Relaxed structures: amorphous Al51Si29Ca20 oxide

A learned potential made each cell by melting and quenching, and DFT then relaxed it at 0 K.

A cell of the glass, with its volume free (Al20Ca8O60Si11), relaxed in r2SCAN+rVV10:
99
Lattice="10.7804 0 0 0 10.7804 0 0 0 10.7804" pbc="T T T"
O 7.704 7.453 0.139
O 10.028 2.603 0.155
O 6.789 4.925 0.176
Si 5.869 3.577 0.432
Al 2.793 0.829 0.479
O 4.83 7.543 0.58
O 1.813 7.748 0.635
O 1.649 10.304 0.708
O 7.014 2.513 0.957
Al 7.588 6.074 1.175
O 1.848 3.749 1.449
Al 3.344 4.797 1.467
O 10.426 8.879 1.514
O 4.78 3.782 1.611
O 9.238 5.781 1.605
Si 1.253 8.973 1.578
O 3.002 1.465 2.083
Ca 8.664 10.155 2.06
Al 4.896 7.113 2.315
O 6.54 6.403 2.546
O 6.38 10.611 2.516
Si 1.91 2.503 2.574
O 3.568 6.052 2.65
O 0.435 1.877 2.692
Ca 6.472 1.995 3.118
Si 9.765 5.319 3.084
O 1.909 8.909 3.089
O 9.377 3.732 3.223
O 0.457 5.737 3.365
O 8.77 1.161 3.494
O 5.25 8.303 3.564
Si 9.941 2.26 3.674
Si 6.215 9.605 3.719
O 2.397 3.283 3.916
O 7.716 8.813 3.889
Al 7.181 7.139 4.03
O 8.639 6.016 4.162
Ca 2.172 5.932 4.631
O 6.829 3.769 4.705
Si 2.176 9.291 4.667
O 4.652 1.993 4.875
O 3.467 10.206 4.878
O 10.591 2.402 5.132
Si 3.287 2.827 5.189
O 0.919 10.209 5.211
O 6.121 10.302 5.198
Al 7.761 5.049 5.383
O 6.582 6.466 5.598
Al 5.553 3.289 5.722
O 4.021 4.223 5.725
O 2.28 7.98 5.68
Ca 8.268 10.245 5.944
Al 4.639 10.116 6.14
O 2.357 2.346 6.421
O 8.376 1.839 6.494
O 0.872 5.215 6.475
O 10.07 8.86 6.591
Al 10.087 2.055 6.723
O 4.613 8.399 6.79
Si 0.49 9.936 6.76
O 8.51 4.77 6.883
Al 1.533 3.735 7.121
Al 6.12 7.497 7.05
O 7.6 8.396 7.212
O 6.067 2.742 7.302
O 10.596 0.513 7.409
Al 10.142 5.096 7.436
Al 2.882 8.208 7.567
O 4.525 0.154 7.66
Si 7.392 1.878 7.773
O 10.701 3.318 7.792
O 1.639 9.487 7.795
Al 9.193 8.046 7.863
O 7.314 0.31 8.123
O 2.709 4.135 8.365
O 9.797 6.511 8.427
Ca 3.83 2.124 8.614
O 5.942 6.728 8.636
Ca 6.799 4.659 8.675
O 2.355 6.798 8.667
O 7.977 2.671 9.063
O 3.704 8.696 9.235
Al 4.717 10.127 9.214
Si 2.252 5.324 9.331
O 9.331 9.128 9.255
Al 7.856 10.087 9.47
O 6.26 9.397 9.743
O 5.239 3.332 9.782
Ca 0.078 0.196 9.854
O 0.817 4.904 9.97
Al 6.16 7.683 10.122
O 1.81 1.919 10.198
O 4.189 0.554 10.316
Al 3.24 7.484 10.426
O 3.257 5.582 10.62
O 8.534 0.362 10.712
Al 8.402 2.124 10.701
Al 0.793 3.284 10.734
Ca 10.189 7.165 10.694

A cell of the glass, with its volume free (Al20Ca8O62Si12), relaxed in r2SCAN+rVV10:
102
Lattice="10.9567 0 0 0 10.9567 0 0 0 10.9567" pbc="T T T"
O 8.592 4.103 0.099
Al 4.817 2.599 0.215
O 2.231 0.02 0.26
O 7.886 6.736 0.28
O 7.218 9.748 0.273
O 2.067 5.334 0.494
Ca 9.165 8.651 0.508
Ca 5.748 7.857 0.621
O 10.373 5.894 0.678
Si 8.747 5.516 0.82
Si 0.912 6.465 0.856
Al 0.697 0.091 0.998
Ca 8.315 2.008 0.998
O 4.687 9.985 1.183
O 6.078 1.747 1.405
O 4.12 3.57 1.509
O 0.111 9.554 1.612
Al 3.329 5.058 1.807
O 4.32 6.476 1.884
Al 5.669 0.215 2.174
O 0.882 1.264 2.244
O 10.31 3.42 2.396
O 1.111 6.972 2.439
O 8.448 5.411 2.462
O 9.389 7.886 2.587
O 6.561 7.665 2.819
Al 0.028 8.439 2.89
O 9.354 1.303 3.211
Si 10.823 2.064 3.152
Al 8.094 7.013 3.211
O 4.356 0.575 3.326
Al 5.288 6.537 3.331
O 2.614 4.875 3.415
O 6.953 10.781 3.356
Al 9.569 4.518 3.461
Ca 4.233 2.953 3.658
O 5.831 4.971 3.827
Al 1.493 6.024 4.061
Al 8.346 0.386 4.249
O 10.766 5.469 4.362
O 0.497 2.444 4.596
O 0.357 8.582 4.561
O 4.847 7.491 4.738
Si 3.961 0.001 4.774
O 8.987 9.838 4.83
O 8.6 4.178 4.9
Ca 6.691 9.004 4.889
O 3.231 9.496 4.86
O 7.941 6.942 4.95
Al 6.765 4.273 5.104
O 5.901 2.766 5.239
O 3.021 1.158 5.365
O 2.39 6.906 5.49
Si 10.456 9.566 5.534
Si 3.61 8.076 5.571
Al 1.32 1.366 5.727
O 0.291 10.949 5.738
O 5.334 10.855 5.699
O 7.997 1.168 5.933
Al 10.145 4.829 5.952
Al 6.203 1.361 6.176
Si 7.779 6.454 6.486
O 0.893 5.047 6.644
O 6.632 5.299 6.602
O 10.153 3.317 6.935
O 10.107 8.876 6.928
O 9.199 5.865 7.035
O 4.039 8.229 7.101
Al 9.051 1.976 7.158
Al 2 6.301 7.215
O 1.688 2.124 7.286
O 7.499 7.778 7.375
Al 0.829 3.545 7.613
O 5.695 1.73 7.83
O 1.388 7.627 8.086
Al 8.977 8.383 8.078
O 10 0.972 8.194
O 7.969 2.948 8.187
O 2.956 5.374 8.347
Ca 3.44 1.393 8.517
Ca 5.19 5.203 8.696
Al 4.776 8.622 8.663
O 6.151 9.8 8.665
Si 6.723 2.274 8.975
Ca 9.45 4.704 9.073
O 8.73 9.88 9.164
O 0.685 4.089 9.26
O 9.942 7.537 9.301
Si 0.532 8.136 9.296
O 0.361 9.767 9.319
Si 10.137 10.881 9.359
O 5.237 7.185 9.504
O 3.677 9.61 9.609
O 7.38 1.011 9.8
Al 2.311 4.503 9.783
Si 7.162 10.34 9.756
O 3.516 3.29 9.896
O 6.065 3.31 9.995
O 4.485 0.983 10.44
O 1.123 7.657 10.751
O 10.196 0.529 10.866
Si 3.746 10.559 10.925

A cell of the glass, with its volume free (Al20Ca8O60Si11), relaxed in r2SCAN+rVV10:
99
Lattice="10.6714 0 0 0 10.6714 0 0 0 10.6714" pbc="T T T"
O 7.771 1.788 0.018
O 1.194 3.031 0.085
O 1.391 5.834 0.195
Si 0.831 7.436 0.297
Al 7.855 3.534 0.408
O 5.062 2.503 0.495
O 9.97 10.64 0.625
O 6.044 10.403 0.886
Al 1.693 4.328 1.105
O 3.461 4.126 1.401
O 4.791 8.181 1.377
O 8.502 6.568 1.522
O 3.476 10.354 1.481
Si 5.005 9.689 1.839
O 1.038 7.81 1.851
Ca 3.131 6.741 1.962
Si 10.173 0.279 2.167
O 7.823 3.765 2.177
Al 4.55 2.737 2.25
O 1.132 0.575 2.426
Al 7.603 5.514 2.543
O 0.892 4.848 2.567
O 5.868 5.699 2.556
O 9.468 1.642 2.729
Si 2.67 0.194 2.811
O 6.1 1.837 2.754
O 3.4 1.621 3.174
Al 7.82 2.208 3.241
O 9.743 9.772 3.186
Ca 9.992 7.492 3.29
O 5.261 9.821 3.424
O 4.639 3.736 3.766
Si 4.985 5.339 3.857
Al 5.879 0.644 4.042
O 3.641 6.208 4.031
O 2.684 9.787 3.984
Si 0.939 4.616 4.148
O 8.35 5.891 4.113
O 7.602 0.515 4.267
Ca 0.701 1.76 4.401
O 2.104 3.63 4.529
O 10.276 3.782 4.671
Al 8.994 10.224 4.771
O 7.667 3.057 4.908
O 0.801 6.095 4.863
Al 3.622 2.775 4.999
Al 8.697 4.486 5.061
O 5.805 5.594 5.238
O 5.192 1.64 5.345
Al 3.212 8.936 5.4
O 8.964 8.643 5.511
O 10.121 0.522 5.74
O 2.476 1.52 5.775
Ca 7.239 7.302 5.93
O 1.636 8.345 5.944
O 4.508 7.865 6.073
Al 6.579 2.359 6.197
Si 1.355 6.783 6.25
O 3.953 3.919 6.425
Al 4.45 5.96 6.371
O 8.791 4.711 6.75
O 3.786 10.102 6.701
O 2.694 6.109 6.832
O 7.617 1.16 6.977
Ca 9.638 2.324 7.008
Si 2.822 0.733 7.125
O 6.593 9.32 7.229
Ca 10.518 9.373 7.247
O 0.171 6.77 7.37
Al 4.913 8.896 7.496
O 6.02 3.155 7.657
Si 4.41 3.217 7.836
O 5.595 6.207 7.776
Al 9.791 5.469 7.945
O 1.631 0.081 7.982
Si 7.18 10.639 8.008
O 3.707 1.738 8.054
O 0.231 4.187 8.435
O 8.578 10.274 8.793
O 6.023 0.492 8.999
Al 6.706 5.795 9.047
O 8.483 6.034 8.962
O 3.913 4.091 9.087
Ca 2.721 6.155 9.063
O 4.413 8.628 9.133
O 10.079 1.871 9.163
Si 10.619 3.294 9.779
Ca 2.718 10.11 9.883
Al 9.088 0.734 10.045
O 1.909 8.142 9.993
O 6.818 7.338 10.076
O 6.544 4.5 10.296
O 10.064 7.723 10.305
Al 5.152 7.662 10.415
Al 8.519 7.015 10.519
Al 6.104 1.174 10.605
O 9.417 4.016 10.567
O 4.381 6.104 10.578
Al 4.696 4.308 10.662

A cell of the glass, with its volume free (Al20Ca8O60Si11), relaxed in r2SCAN+rVV10:
99
Lattice="10.8438 0 0 0 10.8438 0 0 0 10.8438" pbc="T T T"
Si 4.766 0.895 0.154
Ca 6.3 4.181 0.164
O 8.521 4.749 0.236
O 1.751 6.365 0.174
O 5.21 10.191 0.332
Al 9.269 8.778 0.404
O 10.391 10.083 0.433
O 1.789 3.472 0.536
O 7.757 9.643 0.58
O 10.215 2.656 0.77
Al 2.634 4.934 0.848
O 5.84 1.948 0.862
O 3.504 1.087 1.148
Al 8.957 6.246 1.179
O 2.034 8.789 1.189
Ca 8.953 0.812 1.44
O 1.062 0.925 1.556
Al 0.894 10.068 1.587
Al 0.914 2.651 1.872
O 9.832 7.897 1.852
O 7.5 6.64 2.046
O 10.218 5.387 2.128
Ca 6.264 8.669 2.427
O 2.724 5.396 2.515
Al 6.066 2.419 2.582
O 6.159 4.138 2.576
Ca 1.07 6.952 2.579
Si 3.275 1.288 2.743
O 2.432 2.609 2.98
O 7.472 1.651 3.332
O 10.842 3.037 3.31
Al 6.665 5.712 3.273
O 5.237 6.775 3.262
O 0.445 9.745 3.323
O 8.467 9.851 3.3
O 2.971 10.727 3.43
O 4.725 1.696 3.514
Si 10.113 4.458 3.454
Al 9.786 8.744 3.468
Al 3.705 6.15 3.736
O 8.582 4.148 3.852
O 2.671 7.559 4.118
Al 7.753 0.076 4.457
O 0.259 5.202 4.547
Al 1.649 10.442 4.506
O 6.065 10.407 4.559
O 10.176 7.693 4.739
Al 7.947 2.851 4.847
Ca 1.92 3.569 4.921
O 7.243 6.101 4.925
Al 5.206 0.985 5.129
O 3.604 5.187 5.223
O 1.448 1.164 5.31
O 8.897 1.395 5.278
O 6.303 2.423 5.601
Al 0.061 6.5 5.732
Si 2.677 7.992 5.694
O 2.171 9.488 5.835
O 4.191 7.68 6.319
O 8.03 10.203 6.257
Si 7.4 5.537 6.401
O 1.634 6.976 6.436
O 8.274 4.082 6.457
O 4.607 0.408 6.679
Si 8.993 0.56 6.703
O 0.208 2.883 6.724
Al 4.23 5.912 6.685
Si 0.827 1.372 6.788
O 5.834 5.059 6.806
Ca 5.913 9.294 6.788
Al 5.61 3.311 7.014
O 10.527 0.228 7.05
O 3.927 2.963 7.084
O 10.429 5.651 7.174
Al 9.884 4.027 7.393
O 7.851 6.546 7.548
Al 3.692 1.393 7.819
O 8.509 1.595 7.845
O 1.928 1.238 7.973
O 3.707 5.931 8.382
O 6.378 3.01 8.57
Ca 1.193 6.376 8.605
O 6.683 8.635 8.906
Si 7.381 1.824 8.98
O 10.022 3.772 9.119
O 6.647 0.45 9.247
Al 7.482 7.101 9.155
O 1.641 8.383 9.368
O 4.052 1.271 9.572
O 6.119 6.121 9.731
Si 4.494 6.205 9.793
Al 6.582 9.819 10.149
Ca 1.752 1.527 10.268
O 8.144 2.316 10.339
O 8.824 7.282 10.378
Si 9.352 3.469 10.542
O 3.98 7.601 10.484
Si 2.352 7.911 10.695
O 4.156 4.961 10.804

A cell of the glass, with its volume free (Al20Ca7O61Si12), relaxed in r2SCAN+rVV10:
100
Lattice="10.8201 0 0 0 10.8201 0 0 0 10.8201" pbc="T T T"
O 7.687 4.935 0.152
O 0.182 3.121 0.255
Al 8.591 10.157 0.323
O 5.016 4.682 0.441
O 5.898 7.092 0.652
O 7.105 9.348 0.742
Al 5.526 10.29 0.828
O 1.485 5.232 0.925
Si 4.611 6.189 0.944
O 10.105 9.425 0.863
O 8.513 0.927 0.99
O 6.612 2.651 0.972
Si 6.479 4.201 1.013
Al 8.921 5.847 0.997
O 4.142 9.261 1.006
Ca 0.813 7.408 1.383
Si 0.442 4.085 1.526
Al 6.849 7.99 1.834
O 0.705 0.739 2.031
O 9.928 4.897 2.044
Al 7.181 1.421 2.051
O 8.273 7.026 2.077
Si 10.602 10.245 2.187
O 5.758 0.385 2.269
O 4.139 6.164 2.484
O 6.516 4.726 2.587
O 1.083 3.329 2.785
O 0.871 9.153 2.864
O 9.352 10.361 3.173
O 6.099 8.568 3.302
Al 1.022 1.744 3.49
Al 5.11 5.181 3.556
Ca 4.065 10.127 3.571
O 7.547 1.9 3.708
Ca 8.181 5.687 3.94
O 2.646 1.321 4.006
O 0.365 6.937 3.972
O 4.109 3.95 4.324
Si 0.863 8.522 4.379
O 10.549 1.434 4.735
Al 6.908 8.775 4.806
O 5.164 1.138 4.862
Al 3.798 2.233 4.922
O 5.981 5.982 4.889
Al 9.426 10.796 4.858
Si 6.77 1.261 4.957
O 8.272 7.701 4.998
O 2.313 8.619 4.991
O 7.466 10.517 5.095
O 10.469 9.27 5.246
Si 0.292 5.926 5.296
O 1.509 4.952 5.443
O 9.728 5.09 5.522
Al 3.16 4.653 5.683
O 5.533 8.4 6.024
O 7.082 2.199 6.24
O 3.777 6.212 6.191
Si 5.357 6.693 6.227
Al 9.497 8.039 6.199
O 0.204 7.104 6.445
Al 10.647 1.607 6.545
O 3.281 3.076 6.48
O 9.381 0.318 6.722
O 1.427 1.041 6.705
O 3.777 10.472 6.753
Ca 2.377 7.803 7.149
Al 9.42 4.483 7.196
O 10.193 2.973 7.518
O 7.704 4.384 7.507
O 8.473 8.473 7.501
Al 5.05 9.502 7.477
Si 2.519 0.277 7.555
Si 6.845 3.023 7.631
O 5.89 6.438 7.664
Al 8.293 10.152 7.727
O 6.497 10.474 7.755
O 5.33 3.217 8.07
Al 3.64 2.912 8.246
O 1.755 9.765 8.158
O 9.637 5.878 8.288
O 3.053 1.294 8.721
O 4.203 8.626 8.746
O 7.498 2.129 8.823
Ca 7.417 6.31 9.017
O 10.607 8.433 8.987
O 1.343 6.328 9.062
Al 6.697 0.646 9.242
Si 10.616 6.799 9.187
O 2.802 3.852 9.447
O 8.334 10.595 9.448
Si 0.806 9.623 9.5
O 0.333 0.302 9.818
Ca 9.496 1.996 9.924
O 5.378 0.4 10.229
Al 2.286 5.318 10.163
Al 3.538 8.512 10.366
O 1.802 8.891 10.575
Ca 1.899 1.705 10.744
O 9.992 6.636 10.687
O 3.417 6.681 10.727

A cell of the glass, with its volume free (Al20Ca8O60Si11), relaxed in r2SCAN+rVV10:
99
Lattice="10.8277 0 0 0 10.8277 0 0 0 10.8277" pbc="T T T"
Si 5.883 8.478 0.026
O 5.233 1.406 0.086
O 7.887 2.993 0.306
O 4.342 7.997 0.304
O 7.034 7.381 0.373
Si 8.676 7.093 0.477
O 1.602 7.591 0.514
Al 0.358 8.775 0.618
O 2.621 0.492 0.826
Ca 3.38 2.678 0.916
O 0.061 1.586 1.002
Ca 10.114 3.91 1.062
O 8.652 5.658 1.122
O 6.191 9.647 1.067
O 1.466 4.4 1.24
O 9.448 8.388 1.154
Al 5.615 0.405 1.412
Ca 6.238 5.43 1.486
O 3.715 5.874 1.815
Al 7.122 2.591 1.863
O 0.753 9.913 1.877
O 5.498 3.289 2.065
Al 3.906 7.614 2.051
O 7.095 0.903 2.174
Si 2.404 5.064 2.352
Al 2.582 10.423 2.362
Al 0.182 0.635 2.46
O 4.393 0.408 2.727
O 5.546 7.452 2.774
Ca 7.951 9.706 2.779
O 8.179 3.46 2.92
O 3.06 3.674 3.048
O 3.146 8.868 2.962
O 10.028 5.225 3.373
O 9.619 0.579 3.499
O 1.813 6.095 3.484
O 1.638 0.719 3.557
Al 4.771 3.699 3.733
O 5.959 5.088 3.852
Si 9.09 4.11 4.04
Si 5.916 6.69 4.157
Si 4.939 0.596 4.28
Al 0.369 5.975 4.393
O 10.155 2.945 4.477
O 5.363 2.137 4.561
O 7.367 7.245 4.596
O 6.235 10.468 4.61
Si 9.726 1.432 4.902
O 0.854 9.204 4.929
Ca 2.005 3.029 5.141
O 3.565 0.211 5.159
O 10.126 7.185 5.228
O 8.935 9.505 5.243
Al 1.505 0.006 5.269
O 3.983 4.125 5.335
O 4.79 6.893 5.297
O 8.361 4.704 5.382
Ca 3.1 8.314 5.441
O 8.282 1.399 5.651
O 0.742 4.907 5.732
Al 8.469 6.467 5.67
Si 10.322 8.783 5.699
Al 7.602 10.588 5.733
O 0.182 1.028 5.789
Ca 6.56 3.359 6.313
Al 4.172 5.554 6.267
O 2.631 6.299 6.749
O 4.435 9.345 6.861
Al 3.593 0.122 7.014
O 1.938 10.313 7.006
O 2.966 1.84 7.059
Si 1.358 5.376 7.177
O 10.511 8.929 7.323
O 7.229 10.152 7.334
O 8.399 6.781 7.354
O 5.322 5.015 7.461
O 1.893 3.984 7.821
Al 5.662 9.759 7.948
O 0.228 5.968 8.112
O 4.867 0.508 8.257
Al 1.143 9.382 8.311
Si 2.569 2.652 8.389
Al 9.384 5.926 8.533
Ca 8.527 8.796 8.478
O 6.767 2.628 8.664
O 2.396 8.358 8.798
O 8.72 4.411 9.067
Al 4.744 4.855 9.086
O 4.014 3.101 9.162
Al 5.323 1.821 9.275
O 6.167 8.851 9.325
O 1.714 1.86 9.483
Si 7.445 3.697 9.744
O 3.505 5.825 9.666
O 9.302 7.143 9.808
O 0.462 9.999 9.944
O 6.172 4.68 10.112
Al 2.814 7.334 10.103
Al 1.144 0.715 10.698
